Relaxed structures from a DFT study of HCO adsorbed on Si-terminated hexagonal MoSi2(10-11)

They can include metastable forms and reference structures, such as a clean host or a free molecule. Learned potentials proposed many of the starting structures, and made any amorphous part.

A slab (CHMo18OSi42), relaxed in rev-vdW-DF2 with the first 27 atoms held:
63
Lattice="10.3614 0 0 -1.1248 10.3002 0 0 0 22.5" pbc="T T F"
Si 4.466 0.665 6
Si 9.451 2.389 6.018
Si 7.545 4.098 6
Si 2.169 5.822 6.018
Si 0.262 7.532 6
Si 5.248 9.255 6.018
Si 1.502 1.751 6.596
Si 4.58 5.184 6.596
Si 7.659 8.617 6.596
Si 7.383 1.099 7.139
Mo 5.476 2.832 7.148
Si 0.1 4.532 7.139
Mo 8.555 6.265 7.148
Si 3.179 7.965 7.139
Mo 1.273 9.699 7.148
Mo 9.818 0.487 7.717
Mo 2.536 3.92 7.717
Mo 5.614 7.354 7.717
Si 3.408 1.566 8.296
Mo 8.417 3.292 8.287
Si 6.487 4.999 8.296
Mo 1.134 6.726 8.287
Si -0.796 8.433 8.296
Mo 4.213 10.159 8.287
Si 0.491 2.657 8.839
Si 3.57 6.09 8.839
Si 6.649 9.524 8.839
Si 1.39 0.372 9.353
Si 6.362 2.102 9.437
Si 4.472 3.807 9.371
Si 9.449 5.541 9.424
Si 7.561 7.233 9.36
Si 2.15 8.959 9.424
Si 8.749 1.486 10.084
Si 1.486 4.912 10.076
Si 4.574 8.357 10.131
Mo 2.341 2.552 10.473
Mo 5.426 5.996 10.477
Mo 8.486 9.424 10.493
Si 4.267 0.821 10.598
Si 7.348 4.271 10.587
Si 0.085 7.706 10.584
Mo 6.708 0.242 11.158
Mo 9.778 3.646 11.156
Mo 2.545 7.04 11.23
Mo 5.258 3.056 11.615
Mo 8.356 6.467 11.596
Mo 1.012 9.941 11.584
Si 0.331 1.334 11.801
Si 3.361 4.653 11.83
Si 6.565 8.149 11.817
Si 0.399 5.845 12.242
Si 7.662 2.447 12.258
Si 3.232 9.219 12.264
Si 8.91 0.121 12.842
Si 3.196 1.741 12.823
Si 6.277 5.176 12.832
Si 9.39 8.569 12.834
Si 1.472 3.465 12.851
Si 4.496 6.774 12.877
O 4.636 9.619 13.186
C 5.443 8.398 13.367
H 5.891 8.41 14.368

A slab (CHMo18OSi42), relaxed in rev-vdW-DF2 with the first 27 atoms held:
63
Lattice="10.3614 0 0 -1.1248 10.3002 0 0 0 22.5" pbc="T T F"
Si 4.466 0.665 6
Si 9.451 2.389 6.018
Si 7.545 4.098 6
Si 2.169 5.822 6.018
Si 0.262 7.532 6
Si 5.248 9.255 6.018
Si 1.502 1.751 6.596
Si 4.58 5.184 6.596
Si 7.659 8.617 6.596
Si 7.383 1.099 7.139
Mo 5.476 2.832 7.148
Si 0.1 4.532 7.139
Mo 8.555 6.265 7.148
Si 3.179 7.965 7.139
Mo 1.273 9.699 7.148
Mo 9.818 0.487 7.717
Mo 2.536 3.92 7.717
Mo 5.614 7.354 7.717
Si 3.408 1.566 8.296
Mo 8.417 3.292 8.287
Si 6.487 4.999 8.296
Mo 1.134 6.726 8.287
Si -0.796 8.433 8.296
Mo 4.213 10.159 8.287
Si 0.491 2.657 8.839
Si 3.57 6.09 8.839
Si 6.649 9.524 8.839
Si 1.402 0.369 9.357
Si 6.354 2.095 9.426
Si 4.468 3.8 9.351
Si 9.425 5.53 9.438
Si 7.55 7.241 9.374
Si 2.161 8.979 9.424
Si 8.755 1.49 10.142
Si 1.473 4.916 10.08
Si 4.557 8.345 10.066
Mo 2.352 2.565 10.465
Mo 5.421 5.985 10.472
Mo 8.502 9.427 10.478
Si 4.287 0.843 10.59
Si 7.359 4.245 10.611
Si 0.063 7.708 10.584
Mo 6.744 0.174 11.237
Mo 9.816 3.619 11.197
Mo 2.49 7.073 11.154
Mo 5.215 3.084 11.585
Mo 8.329 6.492 11.625
Mo 1.066 9.91 11.606
Si 0.401 1.282 11.786
Si 3.391 4.753 11.804
Si 6.408 8.068 11.787
Si 0.378 5.882 12.244
Si 3.476 9.275 12.242
Si 7.412 2.36 12.363
Si 3.211 1.721 12.83
Si 1.586 3.526 12.832
Si 6.273 5.179 12.82
Si 9.384 8.606 12.842
Si 4.522 6.877 12.852
Si 7.571 10.151 12.89
C 9.049 2.712 13.155
O 9.728 1.372 13.284
H 9.162 3.251 14.103

A slab (CHMo18OSi42), relaxed in rev-vdW-DF2 with the first 27 atoms held:
63
Lattice="10.3614 0 0 -1.1248 10.3002 0 0 0 22.5" pbc="T T F"
Si 4.466 0.665 6
Si 9.451 2.389 6.018
Si 7.545 4.098 6
Si 2.169 5.822 6.018
Si 0.262 7.532 6
Si 5.248 9.255 6.018
Si 1.502 1.751 6.596
Si 4.58 5.184 6.596
Si 7.659 8.617 6.596
Si 7.383 1.099 7.139
Mo 5.476 2.832 7.148
Si 0.1 4.532 7.139
Mo 8.555 6.265 7.148
Si 3.179 7.965 7.139
Mo 1.273 9.699 7.148
Mo 9.818 0.487 7.717
Mo 2.536 3.92 7.717
Mo 5.614 7.354 7.717
Si 3.408 1.566 8.296
Mo 8.417 3.292 8.287
Si 6.487 4.999 8.296
Mo 1.134 6.726 8.287
Si -0.796 8.433 8.296
Mo 4.213 10.159 8.287
Si 0.491 2.657 8.839
Si 3.57 6.09 8.839
Si 6.649 9.524 8.839
Si 1.389 0.37 9.374
Si 6.365 2.104 9.427
Si 4.472 3.806 9.367
Si 9.434 5.542 9.433
Si 7.528 7.24 9.36
Si 2.155 8.974 9.422
Si 8.77 1.469 10.081
Si 1.497 4.903 10.053
Si 4.57 8.352 10.082
Mo 2.338 2.557 10.479
Mo 5.434 5.993 10.474
Mo 8.503 9.401 10.506
Si 4.279 0.845 10.585
Si 7.356 4.281 10.58
Si 0.071 7.668 10.638
Mo 2.521 7.073 11.134
Mo 6.708 0.206 11.182
Mo 9.781 3.614 11.175
Mo 5.25 3.065 11.607
Mo 8.313 6.483 11.632
Mo 1.063 9.93 11.608
Si 0.304 1.276 11.844
Si 3.365 4.721 11.83
Si 6.457 8.151 11.857
Si 7.66 2.446 12.229
Si 3.463 9.267 12.221
Si 0.383 5.736 12.305
Si 8.72 0.029 12.83
Si 3.244 1.739 12.826
Si 1.493 3.42 12.835
Si 6.275 5.159 12.839
Si 4.571 6.879 12.82
Si -0.899 8.832 12.906
C 9.281 7.016 13.59
O 0.176 6.398 13.855
H 8.648 6.986 14.487

A slab (CHMo18OSi42), relaxed in rev-vdW-DF2 with the first 27 atoms held:
63
Lattice="10.3614 0 0 -1.1248 10.3002 0 0 0 22.5" pbc="T T F"
Si 4.466 0.665 6
Si 9.451 2.389 6.018
Si 7.545 4.098 6
Si 2.169 5.822 6.018
Si 0.262 7.532 6
Si 5.248 9.255 6.018
Si 1.502 1.751 6.596
Si 4.58 5.184 6.596
Si 7.659 8.617 6.596
Si 7.383 1.099 7.139
Mo 5.476 2.832 7.148
Si 0.1 4.532 7.139
Mo 8.555 6.265 7.148
Si 3.179 7.965 7.139
Mo 1.273 9.699 7.148
Mo 9.818 0.487 7.717
Mo 2.536 3.92 7.717
Mo 5.614 7.354 7.717
Si 3.408 1.566 8.296
Mo 8.417 3.292 8.287
Si 6.487 4.999 8.296
Mo 1.134 6.726 8.287
Si -0.796 8.433 8.296
Mo 4.213 10.159 8.287
Si 0.491 2.657 8.839
Si 3.57 6.09 8.839
Si 6.649 9.524 8.839
Si 7.548 7.244 9.347
Si 1.391 0.371 9.395
Si 6.366 2.092 9.434
Si 4.463 3.807 9.373
Si 9.434 5.513 9.404
Si 2.159 8.989 9.43
Si 8.787 1.479 10.101
Si 1.473 4.949 10.147
Si 4.548 8.356 10.078
Mo 2.334 2.565 10.485
Mo 5.386 5.996 10.494
Si 0.038 7.647 10.517
Mo 8.535 9.413 10.488
Si 4.288 0.843 10.591
Si 7.334 4.253 10.569
Mo 6.747 0.187 11.195
Mo 9.786 3.631 11.19
Mo 2.464 7.138 11.212
Mo 5.243 3.054 11.608
Mo 8.283 6.455 11.562
Mo 1.126 9.911 11.633
Si 6.41 8.111 11.811
Si 0.358 1.291 11.865
Si 3.378 4.739 11.873
Si 7.653 2.451 12.248
Si 3.553 9.328 12.257
Si 0.238 5.833 12.361
Si 3.214 1.747 12.834
Si 6.29 5.154 12.821
Si 8.883 0.049 12.857
Si 1.522 3.495 12.859
Si 4.547 6.892 12.871
Si 9.029 8.347 12.891
C 1.2 7.233 13.181
O 0.395 8.467 13.301
H 1.761 7.108 14.115

A slab (CHMo18OSi42), relaxed in rev-vdW-DF2 with the first 27 atoms held:
63
Lattice="10.3614 0 0 -1.1248 10.3002 0 0 0 22.5" pbc="T T F"
Si 4.466 0.665 6
Si 9.451 2.389 6.018
Si 7.545 4.098 6
Si 2.169 5.822 6.018
Si 0.262 7.532 6
Si 5.248 9.255 6.018
Si 1.502 1.751 6.596
Si 4.58 5.184 6.596
Si 7.659 8.617 6.596
Si 7.383 1.099 7.139
Mo 5.476 2.832 7.148
Si 0.1 4.532 7.139
Mo 8.555 6.265 7.148
Si 3.179 7.965 7.139
Mo 1.273 9.699 7.148
Mo 9.818 0.487 7.717
Mo 2.536 3.92 7.717
Mo 5.614 7.354 7.717
Si 3.408 1.566 8.296
Mo 8.417 3.292 8.287
Si 6.487 4.999 8.296
Mo 1.134 6.726 8.287
Si -0.796 8.433 8.296
Mo 4.213 10.159 8.287
Si 0.491 2.657 8.839
Si 3.57 6.09 8.839
Si 6.649 9.524 8.839
Si 1.389 0.376 9.348
Si 6.369 2.114 9.429
Si 4.467 3.807 9.384
Si 9.445 5.524 9.431
Si 7.545 7.238 9.374
Si 2.152 8.947 9.408
Si 8.759 1.49 10.078
Si 1.504 4.921 10.102
Si 4.559 8.365 10.125
Si 4.24 0.813 10.513
Mo 2.369 2.554 10.485
Mo 5.41 5.994 10.49
Mo 8.469 9.434 10.494
Si 7.36 4.274 10.599
Si 0.057 7.686 10.57
Mo 6.68 0.234 11.174
Mo 9.819 3.622 11.187
Mo 2.506 7.058 11.208
Mo 8.326 6.486 11.612
Mo 1.007 9.891 11.559
Mo 5.321 3.008 11.657
Si 0.272 1.254 11.833
Si 3.44 4.717 11.87
Si 6.464 8.166 11.867
Si 7.748 2.446 12.261
Si 0.368 5.874 12.25
Si 3.33 9.329 12.279
Si 1.542 3.472 12.833
Si 6.287 5.172 12.85
Si 4.609 6.943 12.849
Si 9.372 8.585 12.818
Si 8.749 0.045 12.858
Si 2.901 1.521 12.895
O 5.379 0.215 13.203
C 4.771 1.568 13.337
H 5.041 1.922 14.34
